Relaxed crystal structures

HfNbC2 (R-3m), relaxed in PBEsol:
{"group": "R-3m", "cell": {"a": 3.195, "c": 15.701}, "sites": [["Nb", "3a", 0, 0, 0], ["Hf", "3b", 0, 0, 0.5], ["C", "6c", 0, 0, 0.2525]]}

Hf2TaNbC4 (P2/m), relaxed in r2SCAN:
{"group": "P2/m", "cell": {"a": 5.567, "b": 3.213, "c": 5.582, "beta": 109.46}, "sites": [["Ta", "1a", 0, 0, 0], ["Nb", "1e", 0.5, 0.5, 0], ["Hf", "1f", 0, 0.5, 0.5], ["Hf", "1g", 0.5, 0, 0.5], ["C", "2m", 0.2511, 0, 0.7579], ["C", "2n", 0.7546, 0.5, 0.7588]]}

Hf2TaNbC4 (I-4m2), relaxed in r2SCAN:
{"group": "I-4m2", "cell": {"a": 4.544, "c": 9.117}, "sites": [["Ta", "2a", 0, 0, 0], ["Nb", "2c", 0, 0.5, 0.25], ["Hf", "2b", 0, 0, 0.5], ["Hf", "2d", 0, 0.5, 0.75], ["C", "4e", 0, 0, 0.2476], ["C", "4f", 0, 0.5, 0.0003]]}

Hf2TaNbC4 (Imma), relaxed in r2SCAN:
{"group": "Imma", "cell": {"a": 6.43, "b": 6.432, "c": 9.106}, "sites": [["Ta", "4a", 0, 0, 0], ["Nb", "4c", 0.25, 0.25, 0.25], ["Hf", "4b", 0, 0, 0.5], ["Hf", "4d", 0.25, 0.25, 0.75], ["C", "8h", 0, 0.0045, 0.2467], ["C", "8i", 0.2433, 0.25, 0.002]]}

Hf2TaNbC4 (R-3m), relaxed in r2SCAN:
{"group": "R-3m", "cell": {"a": 3.214, "c": 31.577}, "sites": [["Ta", "3a", 0, 0, 0], ["Nb", "3b", 0, 0, 0.5], ["Hf", "6c", 0, 0, 0.2498], ["C", "6c", 0, 0, 0.126], ["C", "6c", 0, 0, 0.3732]]}
